Relaxed structures from a DFT study of interstitial Cu in Ge (Fd-3m)

They can include metastable forms and reference structures, such as a clean host or a free molecule. Learned potentials proposed many of the starting structures, and made any amorphous part.

A periodic cell (CuGe256, charge +1), relaxed in HSE06:
257
Lattice="-11.372 11.372 11.372 11.372 -11.372 11.372 11.372 11.372 -11.372" pbc="T T T"
Ge 12.837 7.152 -7.151
Ge 9.939 9.959 -7.119
Ge 8.501 5.686 -5.686
Cu 11.372 5.686 -5.687
Ge 14.242 5.686 -5.686
Ge 11.372 8.556 -5.686
Ge 8.529 11.38 -5.686
Ge 5.685 14.217 -5.686
Ge 7.099 4.253 -4.253
Ge 7.094 9.964 -4.274
Ge 12.837 4.221 -4.221
Ge 9.907 7.151 -4.221
Ge 8.521 2.836 -2.836
Ge 14.258 2.8 -2.8
Ge 5.678 5.686 -2.843
Ge 11.372 5.686 -2.816
Ge 8.486 8.572 -2.8
Ge 5.679 11.379 -2.84
Ge 7.101 1.415 -1.415
Ge 12.784 1.408 -1.408
Ge 18.481 1.423 -1.423
Ge 4.261 4.263 -1.42
Ge 9.939 4.253 -1.414
Ge 15.65 4.274 -1.408
Ge 1.421 7.107 -1.422
Ge 7.094 7.098 -1.408
Ge 12.805 7.119 -1.414
Ge 4.262 9.95 -1.423
Ge 9.96 9.964 -1.408
Ge 1.423 12.792 -1.425
Ge 7.108 12.796 -1.423
Ge 4.266 15.635 -1.425
Ge 2.846 0.007 -0.007
Ge 8.53 -0.001 0.001
Ge 14.218 -0.006 0.007
Ge 19.902 0.002 -0.001
Ge 0 2.845 0
Ge 5.684 2.845 0.001
Ge 11.372 2.843 0.007
Ge 17.064 2.84 0.007
Ge 2.841 5.687 0
Ge 8.528 5.686 0.007
Ge 14.215 5.686 0.007
Ge -0.001 8.528 -0.001
Ge 5.679 8.532 0.007
Ge 11.372 8.529 0.008
Ge 2.841 11.371 -0.002
Ge 8.525 11.379 0.007
Ge 5.687 14.217 -0.001
Ge 2.843 17.058 -0.008
Ge 1.411 -1.408 1.408
Ge 7.109 -1.422 1.422
Ge 12.791 -1.424 1.424
Ge 18.473 -1.415 1.415
Ge 4.263 1.424 1.423
Ge 9.948 1.42 1.425
Ge 15.635 1.423 1.423
Ge 1.42 4.265 1.422
Ge 7.105 4.263 1.425
Ge 12.793 4.265 1.426
Ge -1.421 7.107 1.421
Ge 4.261 7.105 1.424
Ge 9.95 7.107 1.427
Ge 1.423 9.947 1.42
Ge 7.108 9.95 1.423
Ge 4.271 12.787 1.415
Ge 1.433 15.625 1.414
Ge 2.886 -2.8 2.8
Ge 8.531 -2.842 2.843
Ge 14.213 -2.844 2.844
Ge 19.893 -2.835 2.836
Ge 0 0.008 2.843
Ge 5.692 0.007 2.84
Ge 11.372 0 2.844
Ge 17.056 0.002 2.844
Ge -2.842 2.845 2.844
Ge 2.843 2.846 2.843
Ge 8.53 2.844 2.845
Ge 14.215 2.843 2.846
Ge 0 5.686 2.843
Ge 5.685 5.687 2.844
Ge 11.372 5.686 2.847
Ge -2.844 8.527 2.843
Ge 2.841 8.527 2.844
Ge 8.528 8.53 2.846
Ge 14.213 8.528 2.845
Ge 0 11.365 2.843
Ge 5.687 11.371 2.844
Ge 2.85 14.208 2.836
Ge 0 17.058 2.816
Ge -1.466 15.593 4.221
Ge 7.112 -4.265 4.265
Ge 12.792 -4.264 4.265
Ge 18.471 -4.253 4.253
Ge 4.278 -1.408 4.274
Ge 9.951 -1.421 4.265
Ge 15.633 -1.42 4.263
Ge 1.421 1.427 4.265
Ge 7.11 1.425 4.267
Ge 12.792 1.422 4.265
Ge 18.477 1.425 4.263
Ge -1.422 4.266 4.265
Ge 4.264 4.265 4.265
Ge 9.95 4.265 4.266
Ge 15.636 4.266 4.265
Ge -4.265 7.107 4.265
Ge 1.421 7.106 4.265
Ge 7.107 7.107 4.265
Ge 12.793 7.108 4.266
Ge -1.422 9.946 4.265
Ge 4.266 9.947 4.263
Ge 9.951 9.951 4.265
Ge 1.433 12.786 4.253
Ge 7.111 12.792 4.263
Ge 4.272 15.625 4.253
Ge 8.532 -5.686 5.686
Ge 14.211 -5.686 5.686
Ge 5.693 -2.843 5.686
Ge 11.372 -2.843 5.686
Ge 17.05 -2.843 5.686
Ge 2.843 0.008 5.686
Ge 8.53 0.001 5.686
Ge 14.213 0.001 5.686
Ge 0 2.847 5.686
Ge 5.686 2.845 5.686
Ge 11.372 2.843 5.686
Ge -2.843 5.686 5.686
Ge 2.843 5.686 5.686
Ge 8.529 5.686 5.686
Ge 14.215 5.686 5.686
Ge -5.687 8.528 5.686
Ge 0 8.526 5.686
Ge 5.686 8.528 5.686
Ge 11.372 8.529 5.686
Ge -2.844 11.365 5.686
Ge 2.843 11.365 5.686
Ge 8.53 11.372 5.686
Ge -0.001 14.188 5.686
Ge 5.693 14.215 5.686
Ge 7.112 -7.107 7.107
Ge 12.791 -7.107 7.107
Ge 4.272 -4.253 7.119
Ge 9.952 -4.264 7.107
Ge 15.631 -4.265 7.107
Ge 1.433 -1.413 7.119
Ge 7.111 -1.419 7.109
Ge 12.793 -1.421 7.107
Ge -1.422 1.427 7.107
Ge 4.266 1.425 7.109
Ge 9.951 1.422 7.107
Ge 15.633 1.424 7.105
Ge -4.265 4.265 7.107
Ge 1.421 4.266 7.107
Ge 7.107 4.266 7.107
Ge 12.793 4.265 7.106
Ge -7.108 7.107 7.107
Ge -1.422 7.106 7.107
Ge 4.264 7.107 7.107
Ge 9.95 7.108 7.106
Ge -4.267 9.947 7.109
Ge 1.421 9.946 7.107
Ge 7.11 9.948 7.105
Ge -7.111 12.792 7.109
Ge -1.434 12.786 7.119
Ge 4.278 12.78 7.098
Ge 8.531 -8.529 8.529
Ge 14.213 -8.528 8.528
Ge 5.693 -5.686 8.529
Ge 11.372 -5.686 8.529
Ge 2.85 -2.835 8.536
Ge 8.531 -2.844 8.528
Ge 14.212 -2.843 8.529
Ge 0 0.008 8.529
Ge 5.687 0.002 8.528
Ge 11.371 0 8.527
Ge -2.844 2.846 8.529
Ge 2.841 2.845 8.528
Ge 8.528 2.843 8.526
Ge 14.213 2.844 8.527
Ge -5.686 5.687 8.527
Ge 0 5.686 8.529
Ge 5.685 5.686 8.528
Ge 11.372 5.686 8.525
Ge -2.842 8.527 8.528
Ge 2.843 8.527 8.529
Ge 8.53 8.528 8.527
Ge -5.688 11.371 8.528
Ge 0 11.365 8.529
Ge 5.692 11.366 8.532
Ge 12.791 -9.948 9.948
Ge 9.952 -1.424 9.948
Ge 7.108 1.423 9.948
Ge 4.261 4.267 9.948
Ge 9.95 4.265 9.945
Ge -4.262 7.106 9.948
Ge 7.105 7.11 9.947
Ge 12.793 7.107 9.945
Ge -7.109 9.95 9.949
Ge 4.263 9.949 9.949
Ge 9.948 9.952 9.947
Ge 9.951 -7.107 9.951
Ge 7.111 -4.262 9.952
Ge 4.271 -1.415 9.957
Ge 1.423 1.425 9.952
Ge -1.421 4.265 9.951
Ge 1.42 7.107 9.95
Ge -1.424 9.947 9.952
Ge 8.53 -5.686 11.372
Ge 5.687 -2.844 11.373
Ge 2.841 0.002 11.374
Ge 8.525 -0.007 11.365
Ge -0.001 2.845 11.372
Ge 5.679 2.84 11.365
Ge 11.372 2.843 11.364
Ge -2.842 5.687 11.372
Ge 2.841 5.686 11.372
Ge 8.529 5.686 11.365
Ge -5.68 8.532 11.365
Ge 0 8.528 11.372
Ge 5.684 8.528 11.371
Ge 11.372 8.529 11.365
Ge 9.948 -9.947 12.792
Ge 7.11 -7.105 12.796
Ge 4.266 -4.262 12.797
Ge 1.423 -1.419 12.797
Ge 7.108 -1.423 12.794
Ge -1.42 1.424 12.796
Ge 4.262 1.423 12.795
Ge 9.96 1.408 12.78
Ge -4.261 4.263 12.792
Ge 1.421 4.266 12.794
Ge 7.093 4.274 12.78
Ge -7.094 7.098 12.78
Ge -1.421 7.107 12.793
Ge 4.261 7.11 12.792
Ge 9.938 7.119 12.786
Ge 5.686 -5.686 14.216
Ge -0.001 0.001 14.216
Ge 5.679 -0.006 14.212
Ge -2.841 2.844 14.216
Ge 2.84 2.843 14.215
Ge 8.486 2.8 14.172
Ge -5.679 5.686 14.215
Ge 0 5.686 14.215
Ge 5.678 5.686 14.215
Ge 4.261 -1.424 15.639
Ge 1.421 1.422 15.637
Ge 7.093 1.408 15.646
Ge -1.42 4.265 15.637
Ge 4.259 4.265 15.637
Ge 2.841 0 17.058
Ge 0 2.843 17.058
Ge 5.678 2.843 17.058
Ge 1.42 -1.421 18.479
Ge -1.421 1.422 18.479
Ge 2.843 -2.843 19.898
Ge 0 0.001 19.9

A periodic cell (CuGe256, charge +1), relaxed in r2SCAN:
257
Lattice="-11.352 11.352 11.352 11.352 -11.352 11.352 11.352 11.352 -11.352" pbc="T T T"
Ge 12.809 7.133 -7.133
Ge 9.92 9.941 -7.107
Ge 8.486 5.676 -5.676
Cu 11.352 5.676 -5.677
Ge 14.217 5.676 -5.676
Ge 11.352 8.541 -5.676
Ge 8.513 11.359 -5.676
Ge 5.675 14.191 -5.676
Ge 7.082 9.945 -4.266
Ge 7.086 4.245 -4.245
Ge 12.809 4.219 -4.219
Ge 9.894 7.133 -4.219
Ge 8.506 2.83 -2.83
Ge 14.229 2.798 -2.798
Ge 5.668 5.676 -2.837
Ge 11.352 5.676 -2.81
Ge 8.474 8.553 -2.798
Ge 5.67 11.358 -2.835
Ge 7.088 1.412 -1.412
Ge 12.761 1.406 -1.406
Ge 18.448 1.42 -1.42
Ge 9.92 4.245 -1.41
Ge 4.253 4.255 -1.417
Ge 15.621 4.266 -1.406
Ge 1.418 7.094 -1.419
Ge 7.082 7.086 -1.406
Ge 12.783 7.107 -1.41
Ge 4.255 9.932 -1.42
Ge 9.942 9.945 -1.406
Ge 1.421 12.769 -1.423
Ge 7.096 12.773 -1.42
Ge 4.258 15.607 -1.423
Ge 2.841 0.006 -0.006
Ge 8.515 -0.002 0.002
Ge 14.193 -0.006 0.006
Ge 19.867 0.001 -0.002
Ge 0 2.839 0
Ge 5.674 2.839 0.002
Ge 11.352 2.837 0.008
Ge 17.034 2.835 0.006
Ge 2.836 5.676 0.001
Ge 8.513 5.676 0.008
Ge 14.19 5.676 0.008
Ge -0.001 8.512 0
Ge 5.669 8.517 0.006
Ge 11.351 8.514 0.008
Ge 2.836 11.35 -0.002
Ge 8.51 11.358 0.006
Ge 5.677 14.191 -0.002
Ge 2.838 17.028 -0.007
Ge 1.409 -1.407 1.407
Ge 7.096 -1.42 1.42
Ge 12.768 -1.422 1.421
Ge 18.44 -1.412 1.412
Ge 4.255 1.421 1.42
Ge 9.931 1.417 1.423
Ge 15.607 1.42 1.421
Ge 1.418 4.257 1.419
Ge 7.093 4.255 1.423
Ge 12.77 4.257 1.424
Ge -1.419 7.094 1.419
Ge 4.254 7.093 1.421
Ge 9.933 7.094 1.424
Ge 1.42 9.929 1.417
Ge 7.096 9.932 1.421
Ge 4.264 12.764 1.412
Ge 1.431 15.597 1.411
Ge 2.877 -2.798 2.798
Ge 8.516 -2.838 2.838
Ge 14.188 -2.839 2.839
Ge 19.858 -2.83 2.83
Ge 0 0.007 2.838
Ge 5.682 0.006 2.835
Ge 11.352 -0.001 2.84
Ge 17.026 0.001 2.839
Ge -2.837 2.84 2.839
Ge 2.838 2.84 2.838
Ge 8.515 2.839 2.84
Ge 14.19 2.838 2.841
Ge 0 5.676 2.838
Ge 5.675 5.676 2.84
Ge 11.352 5.676 2.842
Ge -2.839 8.511 2.838
Ge 2.837 8.512 2.839
Ge 8.513 8.514 2.841
Ge 14.189 8.513 2.84
Ge -0.001 11.344 2.838
Ge 5.677 11.35 2.839
Ge 2.845 14.182 2.83
Ge 0 17.028 2.81
Ge 18.438 -4.245 4.245
Ge 1.431 12.762 4.245
Ge -1.458 15.57 4.219
Ge 4.265 15.597 4.245
Ge 7.1 -4.258 4.258
Ge 12.769 -4.257 4.257
Ge 4.269 -1.406 4.266
Ge 9.933 -1.419 4.258
Ge 15.605 -1.417 4.255
Ge 1.418 1.424 4.258
Ge 7.097 1.421 4.259
Ge 12.77 1.419 4.258
Ge 18.445 1.422 4.255
Ge -1.419 4.259 4.257
Ge 4.257 4.257 4.258
Ge 9.933 4.257 4.259
Ge 15.609 4.258 4.258
Ge -4.257 7.094 4.258
Ge 1.419 7.093 4.257
Ge 7.095 7.094 4.258
Ge 12.771 7.095 4.259
Ge -1.419 9.928 4.257
Ge 4.258 9.929 4.255
Ge 9.933 9.933 4.258
Ge 7.098 12.769 4.255
Ge 8.517 -5.676 5.676
Ge 14.186 -5.676 5.676
Ge 5.683 -2.838 5.676
Ge 11.352 -2.838 5.676
Ge 17.02 -2.838 5.676
Ge 2.838 0.007 5.676
Ge 8.515 0 5.676
Ge 14.188 0 5.676
Ge 0 2.842 5.676
Ge 5.676 2.839 5.676
Ge 11.352 2.838 5.676
Ge -2.838 5.676 5.676
Ge 2.838 5.676 5.676
Ge 8.513 5.676 5.676
Ge 14.19 5.676 5.676
Ge -5.677 8.512 5.676
Ge 0 8.51 5.676
Ge 5.676 8.512 5.676
Ge 11.352 8.514 5.676
Ge -2.839 11.344 5.676
Ge 2.838 11.344 5.676
Ge 8.515 11.351 5.676
Ge 0 14.162 5.676
Ge 5.683 14.189 5.676
Ge 7.099 -7.095 7.095
Ge 12.769 -7.095 7.095
Ge 9.934 -4.257 7.095
Ge 15.604 -4.258 7.095
Ge 4.265 -4.245 7.107
Ge 1.431 -1.411 7.107
Ge 7.098 -1.417 7.097
Ge 12.77 -1.419 7.094
Ge -1.419 1.424 7.095
Ge 4.258 1.423 7.097
Ge 9.933 1.419 7.095
Ge 15.606 1.421 7.093
Ge -4.257 4.257 7.094
Ge 1.419 4.259 7.095
Ge 7.095 4.258 7.095
Ge 12.771 4.257 7.093
Ge -7.095 7.094 7.095
Ge -1.419 7.093 7.095
Ge 4.257 7.094 7.094
Ge 9.933 7.095 7.093
Ge -4.259 9.929 7.097
Ge 1.418 9.928 7.095
Ge 7.097 9.93 7.093
Ge -7.099 12.769 7.097
Ge -1.432 12.762 7.107
Ge 4.269 12.758 7.086
Ge 8.516 -8.514 8.514
Ge 14.188 -8.513 8.513
Ge 5.683 -5.676 8.515
Ge 11.352 -5.676 8.514
Ge 2.845 -2.83 8.522
Ge 8.516 -2.839 8.513
Ge 14.187 -2.838 8.514
Ge 0 0.007 8.515
Ge 5.677 0.002 8.513
Ge 11.351 -0.001 8.513
Ge -2.839 2.84 8.514
Ge 2.837 2.84 8.513
Ge 8.513 2.838 8.512
Ge 14.189 2.839 8.512
Ge -5.676 5.676 8.513
Ge 0 5.676 8.514
Ge 5.675 5.676 8.513
Ge 11.352 5.676 8.51
Ge -2.837 8.512 8.513
Ge 2.838 8.511 8.514
Ge 8.515 8.513 8.512
Ge 0 11.344 8.515
Ge 5.682 11.346 8.517
Ge -5.678 11.35 8.513
Ge 12.768 -9.931 9.931
Ge 9.933 -7.094 9.933
Ge 7.098 -4.255 9.935
Ge 4.264 -1.412 9.94
Ge 9.935 -1.422 9.931
Ge 1.421 1.423 9.935
Ge 7.096 1.42 9.931
Ge -1.419 4.257 9.933
Ge 4.254 4.259 9.931
Ge 9.933 4.257 9.928
Ge -4.255 7.093 9.931
Ge 1.418 7.094 9.933
Ge 7.093 7.097 9.929
Ge 12.77 7.094 9.928
Ge -7.097 9.932 9.931
Ge -1.421 9.929 9.935
Ge 4.255 9.931 9.932
Ge 9.931 9.935 9.93
Ge 8.51 -0.006 11.346
Ge 5.67 2.835 11.346
Ge 11.351 2.837 11.345
Ge 8.513 5.676 11.345
Ge -5.67 8.517 11.346
Ge 11.352 8.514 11.345
Ge 8.515 -5.676 11.353
Ge 5.677 -2.84 11.354
Ge 2.836 0.002 11.354
Ge -0.001 2.839 11.353
Ge -2.837 5.676 11.352
Ge 2.836 5.676 11.352
Ge 0 8.512 11.353
Ge 5.674 8.512 11.35
Ge 9.931 -9.93 12.769
Ge 7.097 -7.093 12.773
Ge 4.258 -4.255 12.775
Ge 1.42 -1.417 12.775
Ge 7.096 -1.421 12.772
Ge -1.417 1.421 12.773
Ge 4.255 1.42 12.772
Ge 9.942 1.406 12.758
Ge -4.254 4.255 12.769
Ge 1.418 4.258 12.771
Ge 7.082 4.266 12.758
Ge -7.083 7.086 12.758
Ge -1.419 7.094 12.771
Ge 4.253 7.097 12.769
Ge 9.92 7.107 12.763
Ge 5.676 -5.676 14.192
Ge -0.001 0 14.192
Ge 5.669 -0.006 14.187
Ge -2.836 2.839 14.191
Ge 2.835 2.838 14.19
Ge 8.474 2.798 14.15
Ge -5.669 5.676 14.19
Ge 0 5.676 14.19
Ge 5.668 5.676 14.19
Ge 4.254 -1.422 15.611
Ge 1.418 1.419 15.61
Ge 7.082 1.406 15.618
Ge -1.418 4.257 15.609
Ge 4.252 4.257 15.61
Ge 2.836 -0.001 17.028
Ge 0 2.838 17.028
Ge 5.668 2.837 17.028
Ge 1.418 -1.419 18.447
Ge -1.419 1.419 18.446
Ge 2.838 -2.838 19.864
Ge 0 0 19.865
